Relaxed structures: Zr3AlS

One point defect at a time was put into Zr3AlS: S-on-Al antisite; Al interstitial; S interstitial. The perfect cell has 30 atoms. Its lattice was held, and the atoms relaxed.

Zr3AlS (Cmcm), relaxed in PBEsol:
{"group": "Cmcm", "cell": {"a": 3.552, "b": 11.771, "c": 9.367}, "sites": [["Al", "4c", 0, 0.2558, 0.75], ["S", "4a", 0, 0, 0], ["Zr", "4c", 0, 0.0579, 0.25], ["Zr", "8f", 0, 0.3558, 0.0521]]}

A neutral S-on-Al antisite in Zr3AlS (Cmcm), 30-atom cell, relaxed in r2SCAN:
{"group": "Amm2", "cell": {"a": 9.426, "b": 10.571, "c": 12.146}, "sites": [["Al", "2a", 0, 0, 0.0722], ["Al", "4d", 0, 0.1688, 0.5754], ["Al", "4e", 0.5, 0.1527, 0.0923], ["S", "2b", 0.5, 0, 0.5948], ["S", "4c", 0.2507, 0, 0.3368], ["S", "8f", 0.2543, 0.1707, 0.8337], ["Zr", "2a", 0, 0, 0.3943], ["Zr", "2b", 0.5, 0, 0.2789], ["Zr", "4c", 0.1938, 0, 0.691], ["Zr", "4c", 0.2982, 0, 0.9765], ["Zr", "4d", 0, 0.1675, 0.8876], ["Zr", "4e", 0.5, 0.1647, 0.7598], ["Zr", "8f", 0.1993, 0.1654, 0.1864], ["Zr", "8f", 0.3164, 0.1655, 0.4852]]}

A neutral S-on-Al antisite in Zr3AlS (Cmcm), 30-atom cell, relaxed in PBEsol:
{"group": "Amm2", "cell": {"a": 9.367, "b": 10.656, "c": 11.771}, "sites": [["Al", "2a", 0, 0, 0.0757], ["Al", "4d", 0, 0.1662, 0.5796], ["Al", "4e", 0.5, 0.1563, 0.0885], ["S", "2b", 0.5, 0, 0.5926], ["S", "4c", 0.2505, 0, 0.3349], ["S", "8f", 0.2544, 0.1703, 0.835], ["Zr", "2a", 0, 0, 0.3931], ["Zr", "2b", 0.5, 0, 0.2754], ["Zr", "4c", 0.2003, 0, 0.6929], ["Zr", "4c", 0.2971, 0, 0.9763], ["Zr", "4d", 0, 0.1685, 0.8886], ["Zr", "4e", 0.5, 0.1626, 0.7596], ["Zr", "8f", 0.2001, 0.1663, 0.1886], ["Zr", "8f", 0.3163, 0.1632, 0.482]]}

A neutral S-on-Al antisite in Zr3AlS (Cmcm), 30-atom cell, relaxed in r2SCAN+SOC:
{"group": "Amm2", "cell": {"a": 9.426, "b": 10.575, "c": 12.142}, "sites": [["Al", "2a", 0, 0, 0.0724], ["Al", "4d", 0, 0.1689, 0.5754], ["Al", "4e", 0.5, 0.1528, 0.0924], ["S", "2b", 0.5, 0, 0.5947], ["S", "4c", 0.2506, 0, 0.3368], ["S", "8f", 0.2543, 0.1707, 0.8336], ["Zr", "2a", 0, 0, 0.3944], ["Zr", "2b", 0.5, 0, 0.279], ["Zr", "4c", 0.1936, 0, 0.691], ["Zr", "4c", 0.2983, 0, 0.9764], ["Zr", "4d", 0, 0.1674, 0.8876], ["Zr", "4e", 0.5, 0.1645, 0.7597], ["Zr", "8f", 0.1994, 0.1653, 0.1864], ["Zr", "8f", 0.3164, 0.1655, 0.4851]]}

A neutral Al interstitial in Zr3AlS (Cmcm), 30-atom cell, relaxed in r2SCAN:
31
Lattice="5.2857 -6.0729 0 -5.2857 -6.0729 0 0 0 -9.4263" pbc="T T T"
S 1.7 -6.129 -9.4
S -1.863 -6.046 -9.328
Zr -3.499 -7.914 -9.073
Zr -0.12 -7.849 -9.049
Zr 3.466 -7.847 -8.87
Zr -0.032 -11.567 -7.07
Al -1.752 -9.261 -7.07
Al 1.53 -9.15 -7.07
Zr 1.73 -5.384 -7.07
Zr -1.816 -5.102 -7.07
Al 0.087 -2.969 -7.07
Zr 3.466 -7.847 -5.27
Zr -3.499 -7.914 -5.066
Zr -0.12 -7.849 -5.09
S -1.863 -6.046 -4.812
S 1.7 -6.129 -4.74
S 0.007 -0.074 -4.683
Zr -0.093 -4.304 -4.591
Zr -3.597 -4.269 -4.255
Zr 3.505 -4.447 -4.147
Al 0.083 -8.988 -2.357
Al -2.345 -8.361 -2.357
Zr 1.803 -6.791 -2.357
Zr -1.436 -5.955 -2.357
Al 1.189 -3.853 -2.357
Al -1.726 -3.044 -2.357
Zr 0.149 -0.906 -2.357
Zr 3.505 -4.447 -0.566
Zr -3.597 -4.269 -0.459
Zr -0.093 -4.304 -0.123
S 0.007 -0.074 -0.031

A neutral Al interstitial in Zr3AlS (Cmcm), 30-atom cell, relaxed in PBEsol:
31
Lattice="5.3282 -5.8855 0 -5.3282 -5.8855 0 0 0 -9.3674" pbc="T T T"
S 1.703 -5.954 -9.356
S -1.873 -5.853 -9.296
Zr -3.537 -7.634 -9.006
Zr -0.128 -7.595 -8.98
Zr 3.507 -7.578 -8.824
Zr -0.017 -11.192 -7.026
Al -1.793 -8.961 -7.026
Al 1.567 -8.812 -7.026
Zr 1.726 -5.25 -7.026
Zr -1.844 -4.948 -7.026
Al 0.078 -2.833 -7.026
Zr 3.507 -7.578 -5.227
Zr -0.128 -7.595 -5.071
Zr -3.537 -7.634 -5.045
S -1.873 -5.853 -4.755
S 1.703 -5.954 -4.695
S 0.005 -0.055 -4.652
Zr -0.079 -4.183 -4.593
Zr -3.612 -4.152 -4.216
Zr 3.515 -4.336 -4.133
Al 0.022 -8.751 -2.342
Al -2.422 -8.097 -2.342
Zr 1.814 -6.645 -2.342
Zr -1.339 -5.774 -2.342
Al 1.19 -3.809 -2.342
Al -1.703 -2.95 -2.342
Zr 0.169 -0.86 -2.342
Zr 3.515 -4.336 -0.55
Zr -3.612 -4.152 -0.468
Zr -0.079 -4.183 -0.091
S 0.005 -0.055 -0.031

A neutral Al interstitial in Zr3AlS (Cmcm), 30-atom cell, relaxed in r2SCAN+SOC:
31
Lattice="5.2874 -6.0709 0 -5.2874 -6.0709 0 0 0 -9.4257" pbc="T T T"
S 1.702 -6.126 -9.399
S -1.864 -6.044 -9.328
Zr -3.501 -7.911 -9.071
Zr -0.119 -7.845 -9.048
Zr 3.467 -7.844 -8.868
Zr -0.031 -11.565 -7.069
Al -1.75 -9.257 -7.069
Al 1.53 -9.147 -7.069
Zr 1.732 -5.379 -7.069
Zr -1.818 -5.099 -7.069
Al 0.086 -2.967 -7.069
Zr 3.467 -7.844 -5.27
Zr -3.501 -7.911 -5.067
Zr -0.119 -7.845 -5.09
S -1.864 -6.044 -4.811
S 1.702 -6.126 -4.739
S 0.007 -0.074 -4.682
Zr -0.093 -4.303 -4.591
Zr -3.598 -4.268 -4.253
Zr 3.507 -4.446 -4.146
Al 0.081 -8.983 -2.356
Al -2.349 -8.359 -2.356
Zr 1.804 -6.79 -2.356
Zr -1.436 -5.954 -2.356
Al 1.188 -3.854 -2.356
Al -1.726 -3.044 -2.356
Zr 0.148 -0.908 -2.356
Zr 3.507 -4.446 -0.567
Zr -3.598 -4.268 -0.46
Zr -0.093 -4.303 -0.122
S 0.007 -0.074 -0.031

A neutral S interstitial in Zr3AlS (Cmcm), 30-atom cell, relaxed in r2SCAN:
{"group": "Amm2", "cell": {"a": 9.426, "b": 10.571, "c": 12.146}, "sites": [["Al", "2a", 0, 0, 0.7068], ["Al", "2b", 0.5, 0, 0.2607], ["Al", "4d", 0, 0.1787, 0.2539], ["Al", "4e", 0.5, 0.1582, 0.7687], ["S", "2a", 0, 0, 0.8873], ["S", "4c", 0.2566, 0, 0.0213], ["S", "8f", 0.2525, 0.168, 0.5029], ["Zr", "2a", 0, 0, 0.0892], ["Zr", "2b", 0.5, 0, 0.9567], ["Zr", "4c", 0.1947, 0, 0.3564], ["Zr", "4c", 0.3099, 0, 0.6461], ["Zr", "4d", 0, 0.174, 0.5485], ["Zr", "4e", 0.5, 0.1659, 0.4417], ["Zr", "8f", 0.2001, 0.1592, 0.8613], ["Zr", "8f", 0.305, 0.1738, 0.157]]}

A neutral S interstitial in Zr3AlS (Cmcm), 30-atom cell, relaxed in PBEsol:
{"group": "Amm2", "cell": {"a": 9.367, "b": 10.656, "c": 11.771}, "sites": [["Al", "2a", 0, 0, 0.7037], ["Al", "2b", 0.5, 0, 0.2547], ["Al", "4d", 0, 0.1811, 0.2589], ["Al", "4e", 0.5, 0.1548, 0.7672], ["S", "2a", 0, 0, 0.8897], ["S", "4c", 0.2551, 0, 0.0242], ["S", "8f", 0.2526, 0.1683, 0.5012], ["Zr", "2a", 0, 0, 0.0955], ["Zr", "2b", 0.5, 0, 0.962], ["Zr", "4c", 0.1942, 0, 0.3574], ["Zr", "4c", 0.3085, 0, 0.6421], ["Zr", "4d", 0, 0.177, 0.5461], ["Zr", "4e", 0.5, 0.1656, 0.4392], ["Zr", "8f", 0.2004, 0.1567, 0.8638], ["Zr", "8f", 0.3043, 0.176, 0.1558]]}

A neutral S interstitial in Zr3AlS (Cmcm), 30-atom cell, relaxed in r2SCAN+SOC:
{"group": "Amm2", "cell": {"a": 9.426, "b": 10.575, "c": 12.142}, "sites": [["Al", "2a", 0, 0, 0.7068], ["Al", "2b", 0.5, 0, 0.2609], ["Al", "4d", 0, 0.1787, 0.2539], ["Al", "4e", 0.5, 0.1581, 0.7686], ["S", "2a", 0, 0, 0.8874], ["S", "4c", 0.2566, 0, 0.0213], ["S", "8f", 0.2525, 0.168, 0.5028], ["Zr", "2a", 0, 0, 0.0893], ["Zr", "2b", 0.5, 0, 0.9567], ["Zr", "4c", 0.1946, 0, 0.3565], ["Zr", "4c", 0.3098, 0, 0.6461], ["Zr", "4d", 0, 0.174, 0.5485], ["Zr", "4e", 0.5, 0.1661, 0.4417], ["Zr", "8f", 0.2001, 0.1591, 0.8613], ["Zr", "8f", 0.3051, 0.1738, 0.157]]}
